Relaxed structures: Pm-3m BaSnO3(100) on P4/nmm LaSF(001)

1 cell of BaSnO3(100) on 1 of LaSF(001), with [001] along [100]; the film is strained by −2.1% and −2.1% in the plane and +1.5% along its normal. The learned potential PET-MAD placed the film on the substrate, for up to three pairs of terminations. DFT then relaxed up to 6 Å on each side of the interface, with the rest of the substrate held and the rest of the film rigid, and the same atoms of each slab alone.

The interface (5 Ba, 6 F, 6 La, 15 O, 6 S and 5 Sn atoms), relaxed in r2SCAN+rVV10:
43
Lattice="4.0386 0 0 0 4.0386 0 0 0 53.76" pbc="T T F"
S 2.022 0.001 7.053
La 0.004 2.014 7.949
F 2.022 2.016 9.564
F 0.006 4.034 9.566
La 2.022 4.037 11.17
S 0 2.019 11.994
S 2.019 0 14.099
La 0 2.019 14.921
F 0 0 16.513
F 2.019 2.019 16.513
La 2.019 0 18.104
S 0 2.019 18.926
S 2.019 0 21.032
La 0.001 2.019 21.852
F 2.02 2.019 23.442
F 0.001 4.038 23.442
La 2.018 4.036 25.096
S 0.001 2.018 25.598
O 0.01 0.001 28.036
O 2.026 2.019 28.037
Sn 0.007 2.019 28.123
Ba 2.026 4.038 30.121
O 0.007 2.018 30.17
O 2.027 2.019 32.24
O 0.008 4.038 32.24
Sn 0.008 2.018 32.253
O 0.008 2.018 34.331
Ba 2.027 4.038 34.331
Sn 0.008 2.018 36.424
O 2.027 2.018 36.424
O 0.008 4.038 36.424
O 0.008 2.018 38.516
Ba 2.027 4.038 38.516
Sn 0.008 2.018 40.609
O 2.027 2.018 40.609
O 0.008 4.038 40.609
O 0.007 2.019 42.696
Ba 2.025 4.036 42.673
Sn 0.008 2.017 44.795
O 2.027 2.017 44.777
O 0.008 4.036 44.776
Ba 2.027 4.036 46.767
O 0.005 2.016 46.858

The strained slab of Pm-3m BaSnO3(100) alone (5 Ba, 15 O and 5 Sn atoms), relaxed in r2SCAN+rVV10:
25
Lattice="4.0386 0 0 0 4.0386 0 0 0 32" pbc="T T F"
O 2.034 2.018 6.615
O 0.015 4.037 6.615
Sn 0.015 2.018 6.654
O 0.015 2.018 8.695
Ba 2.034 4.037 8.652
Sn 0.015 2.019 10.786
O 2.034 2.019 10.776
O 0.015 4.038 10.776
Ba 2.034 0 12.867
O 0.015 2.019 12.867
O 0.015 0 14.959
Sn 0.015 2.019 14.959
O 2.034 2.019 14.959
Ba 2.034 0 17.052
O 0.015 2.019 17.052
O 0.015 0 19.144
Sn 0.015 2.019 19.144
O 2.034 2.019 19.144
O 0.015 2.019 21.232
Ba 2.032 4.036 21.209
Sn 0.015 2.017 23.33
O 2.034 2.017 23.312
O 0.015 4.037 23.312
Ba 2.035 4.037 25.302
O 0.012 2.017 25.394

The interface (5 Ba, 6 F, 6 La, 15 O, 6 S and 5 Sn atoms), relaxed in r2SCAN+rVV10:
43
Lattice="4.0386 0 0 0 4.0386 0 0 0 53.76" pbc="T T F"
S 2.022 0.001 6.562
La 0.004 2.014 7.458
F 2.022 2.016 9.073
F 0.006 4.034 9.075
La 2.022 4.037 10.679
S 0 2.019 11.503
S 2.019 0 13.608
La 0 2.019 14.43
F 0 0 16.022
F 2.019 2.019 16.022
La 2.019 0 17.613
S 0 2.019 18.435
S 2.019 0 20.541
La 0 2.019 21.37
F 0 0 22.962
F 2.02 2.019 22.962
La 2.02 0 24.571
S 0.001 2.019 25.335
O 2.021 4.038 28.294
Ba 0.002 2.019 28.464
O 2.021 2.018 30.426
O 0.002 4.038 30.426
Sn 2.022 4.038 30.384
Ba 0.002 2.019 32.512
O 2.022 4.038 32.491
O 2.022 2.018 34.58
O 0.002 4.038 34.58
Sn 2.022 4.038 34.58
Ba 0.002 2.018 36.673
O 2.022 4.038 36.673
O 2.022 2.018 38.765
O 0.002 4.038 38.765
Sn 2.022 4.038 38.765
Ba 0.002 2.018 40.858
O 2.022 4.038 40.858
O 2.024 2.016 42.944
O 0.001 4.038 42.945
Sn 2.02 4.035 42.941
O 2.022 4.037 45.03
Ba 0.001 2.015 45.079
O 2.024 2.017 47.119
O 0.001 4.035 47.12
Sn 2.02 4.037 47.081

The strained slab of Pm-3m BaSnO3(100) alone (5 Ba, 15 O and 5 Sn atoms), relaxed in r2SCAN+rVV10:
25
Lattice="4.0386 0 0 0 4.0386 0 0 0 32" pbc="T T F"
O 2.023 4.037 6.606
Ba 0.004 2.017 6.705
O 2.023 2.017 8.691
O 0.004 4.036 8.691
Sn 2.023 4.037 8.665
Ba 0.004 2.018 10.784
O 2.023 4.037 10.769
O 2.024 2.018 12.855
O 0.004 4.037 12.855
Sn 2.024 4.037 12.855
Ba 0.004 2.018 14.948
O 2.024 4.037 14.948
O 2.024 2.018 17.04
O 0.004 4.037 17.04
Sn 2.024 4.037 17.04
Ba 0.004 2.018 19.133
O 2.024 4.037 19.133
O 2.026 2.016 21.219
O 0.004 4.037 21.22
Sn 2.023 4.035 21.216
O 2.024 4.036 23.305
Ba 0.003 2.015 23.354
O 2.026 2.017 25.394
O 0.003 4.035 25.395
Sn 2.022 4.036 25.355
